Relaxed structures from a DFT study of interstitial C at the Σ5 (310)[001] symmetric tilt grain boundary in θ-CuAl2

They can include metastable forms and reference structures, such as a clean host or a free molecule. Learned potentials proposed many of the starting structures, and made any amorphous part.

A periodic cell (Al112CCu56), relaxed in r2SCAN with the first 28 atoms held:
169
Lattice="9.5995 0 0 -2.3999 9.4891 0 0 0 26.7024" pbc="T T T"
Cu 1.197 1.057 0
Cu 3.603 1.057 0
Cu 5.996 1.057 0
Cu 8.403 1.057 0
Al 0 3.394 0
Al 4.8 3.394 0
Al 2.4 5.23 0
Al 7.2 5.23 0
Al 0 6.384 0
Al 4.8 6.384 0
Al 2.4 8.301 0
Al 7.2 8.301 0
Al 0 8.804 1.514
Al 4.8 8.804 1.514
Al 2.4 2.554 1.641
Al 7.2 2.554 1.641
Cu -1.173 4.744 1.987
Cu 1.174 4.744 1.987
Cu 3.627 4.744 1.987
Cu 5.973 4.744 1.987
Cu -1.173 4.744 24.716
Cu 1.174 4.744 24.716
Cu 3.627 4.744 24.716
Cu 5.973 4.744 24.716
Al 2.4 2.554 25.062
Al 7.2 2.554 25.062
Al 0 8.804 25.188
Al 4.8 8.804 25.188
Al 0.003 0.729 2.243
Al 4.8 0.729 2.244
Al 2.396 6.948 2.273
Al 7.2 6.948 2.274
Al -0.004 3.114 3.517
Al 4.795 3.116 3.518
Al -0.002 6.305 3.612
Al 4.797 6.305 3.615
Cu -1.197 8.564 3.787
Cu 1.193 8.563 3.791
Cu 3.599 8.561 3.786
Cu 5.992 8.564 3.787
Al 2.398 1.309 4.072
Al 7.197 1.305 4.075
Al 2.396 4.496 4.216
Al 7.198 4.497 4.213
Al 2.388 6.935 5.375
Al 7.185 6.932 5.369
Al -0.004 0.592 5.46
Al 4.794 0.594 5.462
Cu 1.195 2.827 5.731
Cu 3.59 2.829 5.731
Cu 5.993 2.833 5.728
Cu 8.392 2.828 5.73
Al -0.006 5.07 5.991
Al 4.781 5.074 6.001
Al 4.785 8.28 6.045
Al -0.012 8.286 6.053
Al 2.389 1.201 7.3
Al 7.18 1.196 7.273
Al 7.185 4.407 7.338
Al 2.385 4.397 7.36
Cu -1.219 6.64 7.596
Cu 1.182 6.639 7.607
Cu 3.578 6.658 7.616
Cu 5.978 6.653 7.61
Al 2.376 8.889 7.881
Al 7.185 8.881 7.882
Al -0.012 2.555 7.962
Al 4.784 2.556 7.961
Al -0.016 4.995 9.146
Al 4.763 4.999 9.13
Al -0.02 8.177 9.226
Al 4.774 8.177 9.266
Cu 5.987 0.926 9.524
Cu 8.359 0.918 9.516
Cu 1.178 0.929 9.551
Cu 3.587 0.941 9.562
Al 2.375 3.175 9.75
Al 7.175 3.192 9.716
Al 2.363 6.373 9.84
Al 7.186 6.403 9.819
Al -0.092 2.532 11.02
Al 4.858 2.564 11.081
Al 2.416 8.768 11.096
Al 7.124 8.793 11.104
Cu 3.541 4.738 11.349
Cu 6.003 4.785 11.327
Cu 1.188 4.715 11.409
Cu 8.344 4.757 11.357
Al -0.014 6.92 11.64
Al 2.379 0.411 11.687
Al 4.775 6.985 11.731
Al 7.158 0.76 11.841
Al 7.006 3.088 13.332
Al 2.39 6.142 13.35
Al 0.296 1.213 13.353
Al 4.488 1.214 13.355
C 2.397 1.486 13.357
Al 2.421 3.419 13.361
Al -0.123 4.046 13.355
Al 4.798 4.509 13.354
Al 7.172 6.042 13.354
Cu -1.266 8.239 13.353
Cu 1.185 8.268 13.353
Cu 3.556 8.519 13.353
Cu 5.979 8.548 13.35
Al 7.156 0.765 14.856
Al 2.376 0.405 15.021
Al 4.774 6.985 14.971
Al -0.019 6.92 15.068
Cu 1.185 4.719 15.299
Cu 8.34 4.762 15.349
Cu 3.539 4.743 15.359
Cu 6 4.789 15.382
Al 4.854 2.569 15.629
Al 2.416 8.772 15.614
Al 7.118 8.796 15.598
Al -0.095 2.538 15.686
Al 2.357 6.373 16.869
Al 7.186 6.408 16.887
Al 2.367 3.175 16.956
Al 7.171 3.198 16.996
Cu 3.582 0.942 17.143
Cu 1.172 0.929 17.151
Cu 5.983 0.93 17.18
Cu 8.353 0.923 17.183
Al 4.773 8.183 17.439
Al -0.019 8.18 17.481
Al -0.021 4.999 17.561
Al 4.763 5.001 17.579
Al -0.016 2.556 18.741
Al 4.78 2.558 18.741
Al 2.368 8.892 18.825
Al 7.178 8.884 18.821
Cu -1.22 6.646 19.11
Cu 1.18 6.641 19.101
Cu 3.576 6.661 19.09
Cu 5.975 6.656 19.094
Al 2.386 4.399 19.345
Al 2.385 1.201 19.405
Al 7.178 1.198 19.429
Al 7.183 4.412 19.368
Al -0.01 5.072 20.716
Al 4.778 5.078 20.705
Al -0.01 8.288 20.65
Al 4.787 8.284 20.659
Cu 1.193 2.829 20.971
Cu 3.588 2.83 20.971
Cu 5.991 2.836 20.976
Cu 8.39 2.829 20.972
Al -0.005 0.593 21.241
Al 4.792 0.598 21.241
Al 2.385 6.935 21.331
Al 7.181 6.933 21.335
Al 2.396 4.496 22.487
Al 7.199 4.497 22.49
Al 2.395 1.309 22.63
Al 7.192 1.306 22.627
Cu -1.198 8.564 22.915
Cu 1.191 8.564 22.914
Cu 3.599 8.563 22.915
Cu 5.991 8.566 22.918
Al 0.001 6.306 23.09
Al 4.799 6.307 23.087
Al -0.005 3.118 23.185
Al 4.794 3.118 23.186
Al 2.397 6.948 24.429
Al 7.196 6.947 24.429
Al 0 0.73 24.459
Al 4.799 0.727 24.457

A periodic cell (Al112CCu56), relaxed in r2SCAN with the first 28 atoms held:
169
Lattice="9.5995 0 0 -2.3999 9.4891 0 0 0 26.7024" pbc="T T T"
Cu 1.197 1.057 0
Cu 3.603 1.057 0
Cu 5.996 1.057 0
Cu 8.403 1.057 0
Al 0 3.394 0
Al 4.8 3.394 0
Al 2.4 5.23 0
Al 7.2 5.23 0
Al 0 6.384 0
Al 4.8 6.384 0
Al 2.4 8.301 0
Al 7.2 8.301 0
Al 0 8.804 1.514
Al 4.8 8.804 1.514
Al 2.4 2.554 1.641
Al 7.2 2.554 1.641
Cu -1.173 4.744 1.987
Cu 1.174 4.744 1.987
Cu 3.627 4.744 1.987
Cu 5.973 4.744 1.987
Cu -1.173 4.744 24.716
Cu 1.174 4.744 24.716
Cu 3.627 4.744 24.716
Cu 5.973 4.744 24.716
Al 2.4 2.554 25.062
Al 7.2 2.554 25.062
Al 0 8.804 25.188
Al 4.8 8.804 25.188
Al 0 0.739 2.24
Al 4.797 0.739 2.24
Al 2.396 6.952 2.272
Al 7.194 6.951 2.273
Al -0.012 3.119 3.515
Al 4.796 3.12 3.52
Al -0.004 6.314 3.606
Al 4.796 6.316 3.607
Cu -1.204 8.571 3.782
Cu 1.189 8.578 3.776
Cu 3.597 8.577 3.784
Cu 5.987 8.578 3.785
Al 2.387 1.318 4.075
Al 7.193 1.321 4.08
Al 2.392 4.509 4.208
Al 7.196 4.511 4.214
Al 7.176 6.948 5.369
Al 2.381 6.953 5.352
Al -0.009 0.615 5.451
Al 4.789 0.613 5.451
Cu 1.181 2.85 5.715
Cu 3.585 2.848 5.724
Cu 5.989 2.85 5.741
Cu 8.379 2.846 5.738
Al -0.037 5.095 5.985
Al 4.785 5.1 5.993
Al -0.028 8.315 6.03
Al 4.782 8.327 6.044
Al 2.371 1.223 7.281
Al 7.179 1.222 7.316
Al 2.365 4.459 7.283
Al 7.175 4.437 7.358
Cu -1.238 6.694 7.605
Cu 1.157 6.689 7.563
Cu 3.571 6.695 7.584
Cu 5.968 6.698 7.607
Al 2.379 8.919 7.878
Al 7.174 8.939 7.883
Al -0.018 2.575 7.961
Al 4.772 2.571 7.957
Al -0.047 5.034 9.101
Al 4.781 5.027 9.091
Al -0.035 8.21 9.249
Al 4.769 8.225 9.257
Cu 3.57 0.939 9.512
Cu 1.197 0.966 9.578
Cu 5.979 0.968 9.594
Cu 8.381 0.965 9.571
Al 2.328 3.262 9.645
Al 7.186 3.228 9.755
Al 7.162 6.394 9.829
Al 2.327 6.47 9.755
Al 4.728 2.643 10.939
Al -0.012 2.589 11.056
Al 2.376 8.783 11.099
Al 7.228 8.794 11.105
Cu 3.555 4.943 11.236
Cu 1.199 4.826 11.279
Cu 5.997 4.768 11.403
Cu 8.356 4.792 11.375
Al -0.01 6.971 11.698
Al 4.869 7.001 11.71
Al 7.224 0.716 11.853
Al 2.499 0.855 11.871
C 3.646 2.391 12.618
Al 7.179 3.202 13.309
Al 4.594 4.109 13.277
Al 0.082 4.179 13.303
Al 2.4 6.061 13.315
Al 7.199 6.144 13.347
Cu -1.175 8.475 13.335
Al 0.026 1.208 13.374
Cu 1.232 8.407 13.35
Cu 3.619 8.41 13.364
Cu 6.025 8.479 13.368
Al 4.922 1.124 13.478
Al 2.333 2.884 14.024
Al 7.224 0.67 14.926
Al -0.009 6.908 14.971
Al 4.824 6.926 15.004
Al 2.386 0.412 15.052
Cu 5.992 4.684 15.239
Cu 8.349 4.703 15.267
Cu 1.195 4.734 15.359
Cu 3.564 4.754 15.364
Al 2.428 8.716 15.648
Al 7.172 8.7 15.642
Al -0.035 2.518 15.698
Al 4.798 2.545 15.79
Al 2.381 6.341 16.894
Al 7.176 6.304 16.855
Al 2.364 3.142 17.005
Al 7.189 3.187 16.984
Cu 1.173 0.877 17.213
Cu 3.583 0.87 17.227
Cu 5.998 0.893 17.204
Cu 8.374 0.898 17.189
Al -0.016 8.124 17.438
Al 4.785 8.152 17.449
Al -0.038 4.965 17.563
Al 4.787 4.977 17.556
Al -0.017 2.539 18.756
Al 4.787 2.535 18.754
Al 2.385 8.844 18.856
Al 7.177 8.848 18.852
Cu -1.219 6.621 19.094
Cu 1.178 6.617 19.102
Cu 3.583 6.622 19.105
Cu 5.979 6.619 19.082
Al 7.186 1.175 19.444
Al 2.381 4.386 19.376
Al 7.188 4.382 19.36
Al 2.379 1.167 19.454
Al -0.018 5.05 20.711
Al 4.79 5.056 20.71
Al -0.011 8.252 20.664
Al 4.789 8.257 20.658
Cu 1.191 2.814 20.987
Cu 3.591 2.813 20.978
Cu 5.992 2.817 20.983
Cu 8.389 2.812 20.984
Al -0.003 0.578 21.252
Al 4.798 0.581 21.255
Al 2.388 6.919 21.334
Al 7.184 6.915 21.329
Al 2.396 4.484 22.492
Al 7.198 4.483 22.494
Al 2.394 1.29 22.635
Al 7.196 1.293 22.636
Cu -1.197 8.547 22.922
Cu 1.195 8.549 22.924
Cu 3.603 8.549 22.918
Cu 5.994 8.55 22.919
Al 0.002 6.292 23.086
Al 4.803 6.293 23.083
Al -0.008 3.111 23.195
Al 4.795 3.11 23.194
Al 2.402 6.942 24.437
Al 7.197 6.941 24.436
Al 0.001 0.721 24.459
Al 4.802 0.721 24.46

A periodic cell (Al112CCu56), relaxed in r2SCAN with the first 28 atoms held:
169
Lattice="9.5995 0 0 -2.3999 9.4891 0 0 0 26.7024" pbc="T T T"
Cu 1.197 1.057 0
Cu 3.603 1.057 0
Cu 5.996 1.057 0
Cu 8.403 1.057 0
Al 0 3.394 0
Al 4.8 3.394 0
Al 2.4 5.23 0
Al 7.2 5.23 0
Al 0 6.384 0
Al 4.8 6.384 0
Al 2.4 8.301 0
Al 7.2 8.301 0
Al 0 8.804 1.514
Al 4.8 8.804 1.514
Al 2.4 2.554 1.641
Al 7.2 2.554 1.641
Cu -1.173 4.744 1.987
Cu 1.174 4.744 1.987
Cu 3.627 4.744 1.987
Cu 5.973 4.744 1.987
Cu -1.173 4.744 24.716
Cu 1.174 4.744 24.716
Cu 3.627 4.744 24.716
Cu 5.973 4.744 24.716
Al 2.4 2.554 25.062
Al 7.2 2.554 25.062
Al 0 8.804 25.188
Al 4.8 8.804 25.188
Al 0.002 0.731 2.242
Al 4.8 0.729 2.242
Al 2.395 6.948 2.271
Al 7.197 6.948 2.272
Al -0.007 3.116 3.517
Al 4.79 3.116 3.516
Al -0.003 6.305 3.609
Al 4.8 6.304 3.615
Cu -1.201 8.563 3.788
Cu 1.189 8.567 3.784
Cu 3.597 8.56 3.786
Cu 5.989 8.567 3.78
Al 2.389 1.309 4.073
Al 7.191 1.303 4.074
Al 2.391 4.494 4.215
Al 7.193 4.495 4.211
Al 2.38 6.936 5.366
Al 7.176 6.933 5.361
Al -0.012 0.59 5.462
Al 4.79 0.595 5.459
Cu 1.187 2.826 5.733
Cu 3.58 2.827 5.734
Cu 5.982 2.83 5.719
Cu 8.384 2.826 5.729
Al -0.015 5.068 5.984
Al 4.776 5.071 5.996
Al -0.015 8.297 6.044
Al 4.78 8.28 6.041
Al 2.373 1.208 7.311
Al 7.175 1.194 7.27
Al 7.169 4.406 7.325
Al 2.377 4.396 7.358
Cu -1.23 6.639 7.58
Cu 3.57 6.649 7.611
Cu 1.175 6.651 7.584
Cu 5.965 6.651 7.6
Al 2.385 8.895 7.872
Al 7.167 8.886 7.879
Al -0.022 2.55 7.965
Al 4.778 2.552 7.96
Al -0.02 5.002 9.11
Al 4.761 4.984 9.147
Al -0.032 8.236 9.131
Al 4.777 8.174 9.257
Cu 5.99 0.916 9.53
Cu 8.37 0.916 9.52
Cu 1.172 0.936 9.597
Cu 3.57 0.939 9.573
Al 7.158 3.192 9.689
Al 2.38 3.192 9.754
Al 7.166 6.349 9.793
Al 2.385 6.37 9.818
Al 4.803 2.517 11.033
Al -0.074 2.599 11.009
Al 7.211 8.705 11.07
Al 2.39 8.771 11.098
Cu 1.198 4.775 11.331
Cu 8.352 4.754 11.334
Cu 3.564 4.723 11.43
Cu 6.005 4.718 11.367
Al 0.063 7.059 11.49
Al 4.809 6.922 11.666
Al 2.375 0.607 11.844
Al 7.218 0.63 11.776
Al -0.162 1.095 13.348
Al 2.496 6.208 13.35
Al 4.946 1.154 13.355
C 1.686 1.705 13.362
Al 7.489 3.151 13.355
Al 2.235 3.531 13.356
Al 4.872 3.93 13.354
Al -0.046 5.086 13.354
Al 7.014 6.024 13.351
Cu -1.189 8.179 13.354
Cu 1.225 8.413 13.354
Cu 3.641 8.425 13.352
Cu 6.035 8.372 13.352
Al 2.377 0.602 14.87
Al 7.219 0.627 14.927
Al 4.805 6.923 15.038
Al 0.054 7.057 15.22
Cu 3.563 4.727 15.278
Cu 6.003 4.721 15.341
Cu 1.198 4.779 15.376
Cu 8.35 4.757 15.371
Al 7.206 8.705 15.636
Al 2.391 8.776 15.611
Al 4.801 2.519 15.677
Al -0.071 2.601 15.685
Al 7.168 6.349 16.914
Al 2.384 6.373 16.889
Al 2.374 3.192 16.953
Al 7.158 3.192 17.015
Cu 1.169 0.937 17.109
Cu 3.568 0.941 17.136
Cu 5.99 0.918 17.174
Cu 8.37 0.921 17.181
Al 4.779 8.18 17.446
Al -0.022 5.005 17.597
Al 4.762 4.987 17.562
Al -0.029 8.241 17.578
Al -0.019 2.553 18.738
Al 4.776 2.554 18.743
Al 2.382 8.899 18.836
Al 7.164 8.889 18.826
Cu -1.229 6.643 19.127
Cu 1.176 6.652 19.123
Cu 3.571 6.654 19.093
Cu 5.965 6.654 19.104
Al 2.382 4.401 19.348
Al 2.371 1.205 19.398
Al 7.174 1.196 19.432
Al 7.169 4.409 19.376
Al -0.017 5.07 20.723
Al 4.773 5.073 20.708
Al -0.014 8.297 20.661
Al 4.785 8.284 20.663
Cu 1.187 2.829 20.97
Cu 3.581 2.828 20.97
Cu 5.984 2.835 20.984
Cu 8.384 2.827 20.972
Al -0.008 0.592 21.241
Al 4.791 0.599 21.245
Al 2.383 6.936 21.34
Al 7.175 6.933 21.343
Al 2.394 4.494 22.489
Al 7.195 4.495 22.493
Al 2.389 1.309 22.629
Al 7.189 1.305 22.628
Cu -1.2 8.563 22.915
Cu 1.191 8.567 22.921
Cu 3.599 8.562 22.916
Cu 5.991 8.569 22.925
Al 0 6.306 23.095
Al 4.8 6.307 23.087
Al -0.006 3.119 23.185
Al 4.792 3.117 23.188
Al 2.395 6.948 24.432
Al 7.196 6.947 24.432
Al 0.002 0.73 24.46
Al 4.8 0.728 24.46

A periodic cell (Al112CCu56), relaxed in r2SCAN with the first 28 atoms held:
169
Lattice="9.5995 0 0 -2.3999 9.4891 0 0 0 26.7024" pbc="T T T"
Cu 1.197 1.057 0
Cu 3.603 1.057 0
Cu 5.996 1.057 0
Cu 8.403 1.057 0
Al 0 3.394 0
Al 4.8 3.394 0
Al 2.4 5.23 0
Al 7.2 5.23 0
Al 0 6.384 0
Al 4.8 6.384 0
Al 2.4 8.301 0
Al 7.2 8.301 0
Al 0 8.804 1.514
Al 4.8 8.804 1.514
Al 2.4 2.554 1.641
Al 7.2 2.554 1.641
Cu -1.173 4.744 1.987
Cu 1.174 4.744 1.987
Cu 3.627 4.744 1.987
Cu 5.973 4.744 1.987
Cu -1.173 4.744 24.716
Cu 1.174 4.744 24.716
Cu 3.627 4.744 24.716
Cu 5.973 4.744 24.716
Al 2.4 2.554 25.062
Al 7.2 2.554 25.062
Al 0 8.804 25.188
Al 4.8 8.804 25.188
Al 0.008 0.73 2.243
Al 4.807 0.729 2.242
Al 2.406 6.949 2.272
Al 7.207 6.948 2.274
Al 0.011 3.116 3.519
Al 4.81 3.115 3.518
Al 0.008 6.306 3.61
Al 4.811 6.304 3.619
Cu -1.182 8.565 3.788
Cu 1.209 8.565 3.783
Cu 3.618 8.565 3.786
Cu 6.01 8.565 3.788
Al 2.421 1.308 4.075
Al 7.226 1.304 4.078
Al 2.412 4.495 4.215
Al 7.213 4.493 4.216
Al 2.42 6.937 5.364
Al 7.211 6.931 5.367
Al 0.018 0.589 5.472
Al 4.819 0.593 5.462
Cu 1.226 2.824 5.728
Cu 3.623 2.832 5.737
Cu 6.023 2.822 5.725
Cu 8.423 2.824 5.738
Al 0.024 5.067 5.987
Al 4.829 5.073 5.997
Al 0.02 8.294 6.04
Al 4.819 8.287 6.048
Al 2.425 1.203 7.301
Al 7.245 1.197 7.303
Al 2.418 4.407 7.341
Al 7.214 4.404 7.333
Cu -1.18 6.64 7.587
Cu 1.227 6.659 7.578
Cu 3.626 6.65 7.611
Cu 6.019 6.653 7.61
Al 2.452 8.898 7.878
Al 7.219 8.895 7.895
Al 0.037 2.547 7.974
Al 4.841 2.55 7.965
Al 0.03 4.993 9.105
Al 4.811 4.983 9.149
Al 0.028 8.238 9.133
Al 4.842 8.187 9.259
Cu 6.063 0.916 9.547
Cu 1.229 0.937 9.581
Cu 3.631 0.943 9.556
Cu 8.459 0.951 9.613
Al 2.421 3.205 9.724
Al 7.248 3.172 9.712
Al 7.223 6.314 9.806
Al 2.426 6.38 9.806
Al 4.847 2.517 11.019
Al 7.211 8.675 11.074
Al 2.414 8.758 11.086
Al 0.218 2.499 11.335
Cu 8.404 4.654 11.333
Cu 1.228 4.82 11.319
Cu 3.588 4.719 11.414
Cu 6.041 4.707 11.378
Al 0.021 7.048 11.492
Al 4.806 6.909 11.66
Al 2.405 0.554 11.788
Al 7.223 0.625 11.811
C 1.465 1.79 13.063
Al 4.912 1.141 13.345
Al 2.228 3.542 13.345
Al 4.851 3.918 13.341
Al -0.062 5.075 13.35
Al 2.457 6.218 13.323
Cu 3.598 8.411 13.349
Al 7.455 3.157 13.368
Al 7.007 6.023 13.356
Cu -1.226 8.201 13.355
Cu 5.992 8.332 13.359
Cu 1.178 8.442 13.353
Al 9.325 1.044 13.545
Al 2.266 0.712 14.713
Al 7.117 0.542 14.985
Al 4.757 6.905 15.041
Al 0.014 7.049 15.206
Cu 3.522 4.715 15.263
Cu 5.959 4.701 15.334
Cu 1.159 4.769 15.367
Cu 8.303 4.765 15.365
Al 7.177 8.686 15.646
Al 2.298 8.752 15.617
Al 4.738 2.505 15.659
Al -0.161 2.635 15.764
Al 2.327 3.194 16.949
Al 7.117 6.334 16.914
Al 2.344 6.351 16.889
Al 7.082 3.188 17.029
Cu 1.112 0.938 17.065
Cu 3.494 0.936 17.106
Cu 5.909 0.911 17.182
Cu 8.299 0.909 17.201
Al 4.714 8.17 17.445
Al -0.07 5.007 17.59
Al 4.714 4.978 17.56
Al -0.085 8.237 17.564
Al -0.071 2.548 18.734
Al 4.721 2.55 18.742
Al 2.32 8.894 18.838
Al 7.111 8.887 18.818
Cu -1.276 6.647 19.12
Cu 1.128 6.649 19.114
Cu 3.525 6.65 19.094
Cu 5.919 6.65 19.101
Al 2.344 4.399 19.347
Al 2.322 1.206 19.38
Al 7.12 1.191 19.44
Al 7.131 4.411 19.381
Al -0.058 5.071 20.719
Al 4.732 5.071 20.709
Al -0.046 8.3 20.653
Al 4.751 8.279 20.664
Cu 1.153 2.829 20.959
Cu 3.547 2.821 20.968
Cu 5.951 2.837 20.985
Cu 8.351 2.825 20.973
Al -0.035 0.591 21.236
Al 4.766 0.599 21.246
Al 2.348 6.935 21.336
Al 7.145 6.932 21.34
Al 2.376 4.492 22.486
Al 7.179 4.494 22.493
Al 2.361 1.309 22.627
Al 7.162 1.306 22.629
Cu -1.217 8.56 22.909
Cu 1.172 8.569 22.917
Cu 3.58 8.558 22.916
Cu 5.974 8.571 22.925
Al -0.01 6.304 23.091
Al 4.79 6.306 23.087
Al -0.02 3.119 23.183
Al 4.777 3.115 23.188
Al 2.384 6.948 24.432
Al 7.188 6.947 24.431
Al -0.002 0.728 24.458
Al 4.795 0.727 24.46

A periodic cell (Al112CCu56), relaxed in r2SCAN with the first 28 atoms held:
169
Lattice="9.5995 0 0 -2.3999 9.4891 0 0 0 26.7024" pbc="T T T"
Cu 1.197 1.057 0
Cu 3.603 1.057 0
Cu 5.996 1.057 0
Cu 8.403 1.057 0
Al 0 3.394 0
Al 4.8 3.394 0
Al 2.4 5.23 0
Al 7.2 5.23 0
Al 0 6.384 0
Al 4.8 6.384 0
Al 2.4 8.301 0
Al 7.2 8.301 0
Al 0 8.804 1.514
Al 4.8 8.804 1.514
Al 2.4 2.554 1.641
Al 7.2 2.554 1.641
Cu -1.173 4.744 1.987
Cu 1.174 4.744 1.987
Cu 3.627 4.744 1.987
Cu 5.973 4.744 1.987
Cu -1.173 4.744 24.716
Cu 1.174 4.744 24.716
Cu 3.627 4.744 24.716
Cu 5.973 4.744 24.716
Al 2.4 2.554 25.062
Al 7.2 2.554 25.062
Al 0 8.804 25.188
Al 4.8 8.804 25.188
Al 0.001 0.728 2.243
Al 4.799 0.725 2.242
Al 2.397 6.946 2.272
Al 7.197 6.945 2.271
Al -0.007 3.115 3.514
Al 4.794 3.114 3.513
Al -0.003 6.301 3.613
Al 4.795 6.301 3.618
Cu -1.203 8.559 3.785
Cu 1.189 8.56 3.786
Cu 3.598 8.559 3.785
Cu 5.989 8.56 3.785
Al 2.392 1.303 4.069
Al 7.194 1.304 4.073
Al 2.394 4.494 4.212
Al 7.194 4.494 4.213
Al 2.38 6.931 5.372
Al 7.18 6.93 5.373
Al -0.008 0.591 5.458
Al 4.787 0.59 5.456
Cu 1.189 2.828 5.726
Cu 3.584 2.824 5.725
Cu 5.986 2.828 5.724
Cu 8.386 2.825 5.728
Al -0.02 5.074 5.992
Al 4.778 5.071 5.999
Al -0.019 8.28 6.044
Al 4.779 8.281 6.045
Al 2.374 1.192 7.286
Al 7.172 1.195 7.285
Al 2.382 4.408 7.335
Al 7.177 4.405 7.337
Cu 1.168 6.647 7.611
Cu -1.229 6.651 7.605
Cu 3.571 6.654 7.603
Cu 5.969 6.652 7.611
Al 2.365 8.885 7.874
Al 7.164 8.885 7.877
Al -0.027 2.55 7.959
Al 4.775 2.542 7.957
Al -0.04 4.984 9.124
Al 4.758 4.982 9.114
Al -0.038 8.181 9.252
Al 4.759 8.169 9.269
Cu 1.169 0.923 9.542
Cu 3.559 0.923 9.545
Cu 5.963 0.915 9.541
Cu 8.355 0.915 9.546
Al 2.363 3.18 9.718
Al 7.163 3.174 9.716
Al 2.365 6.362 9.818
Al 7.169 6.371 9.82
Al -0.043 2.532 11.042
Al 4.76 2.545 11.067
Al 2.355 8.749 11.088
Al 7.167 8.762 11.083
Cu 3.525 4.734 11.339
Cu 5.985 4.739 11.327
Cu 1.176 4.735 11.355
Cu 8.333 4.739 11.357
Al -0.052 6.935 11.685
Al 4.745 6.929 11.722
Al 2.357 0.679 11.819
Al 7.139 0.701 11.81
Al -0.049 1.19 13.333
Al 4.734 1.19 13.313
Al 2.419 3.117 13.327
Al 7.084 3.125 13.268
Al -0.047 4.139 13.334
Al 4.756 4.4 13.341
Al 2.31 6.092 13.307
Al 7.184 6.086 13.312
Cu -1.255 8.425 13.341
Cu 1.149 8.425 13.325
Cu 3.544 8.464 13.338
Cu 5.949 8.458 13.308
Al 2.381 0.708 14.847
Al 7.12 0.785 14.824
Al 4.612 6.91 14.906
Al -0.019 6.923 14.975
Cu 1.185 4.726 15.303
Cu 5.983 4.728 15.344
Cu 8.337 4.739 15.307
Cu 3.527 4.729 15.355
Al -0.04 2.534 15.633
Al 4.755 2.533 15.594
Al 2.342 8.77 15.58
Al 7.238 8.858 15.554
C 5.941 7.541 16.18
Al 7.249 6.288 16.918
Al 2.347 6.373 16.858
Al 2.356 3.176 16.967
Al 7.148 3.208 16.974
Cu 3.556 0.928 17.137
Cu 5.967 0.931 17.126
Cu 1.166 0.921 17.154
Cu 8.36 0.986 17.171
Al -0.018 8.174 17.414
Al 4.72 8.241 17.541
Al 4.728 4.931 17.61
Al 0.006 4.995 17.554
Al 4.778 2.516 18.746
Al -0.018 2.58 18.744
Al 2.339 8.893 18.816
Al 7.208 8.933 18.899
Cu 5.975 6.639 19.147
Cu -1.226 6.675 19.09
Cu 1.174 6.655 19.09
Cu 3.578 6.65 19.08
Al 2.368 1.207 19.41
Al 7.18 1.199 19.412
Al 2.379 4.412 19.364
Al 7.176 4.417 19.371
Al -0.025 5.087 20.699
Al 4.766 5.062 20.716
Al -0.011 8.285 20.659
Al 4.792 8.289 20.654
Cu 1.19 2.847 20.977
Cu 3.583 2.818 20.972
Cu 5.986 2.83 20.972
Cu 8.385 2.834 20.97
Al 4.796 0.591 21.237
Al -0.002 0.619 21.279
Al 2.387 6.934 21.318
Al 7.197 6.933 21.348
Al 2.398 4.503 22.49
Al 7.196 4.493 22.493
Al 2.393 1.309 22.637
Al 7.183 1.31 22.632
Cu -1.194 8.563 22.921
Cu 1.196 8.562 22.916
Cu 3.601 8.559 22.912
Cu 5.991 8.564 22.918
Al 0.001 6.301 23.086
Al 4.798 6.303 23.088
Al -0.004 3.119 23.189
Al 4.793 3.118 23.186
Al 2.399 6.946 24.43
Al 7.2 6.946 24.431
Al 0.005 0.726 24.46
Al 4.803 0.724 24.456
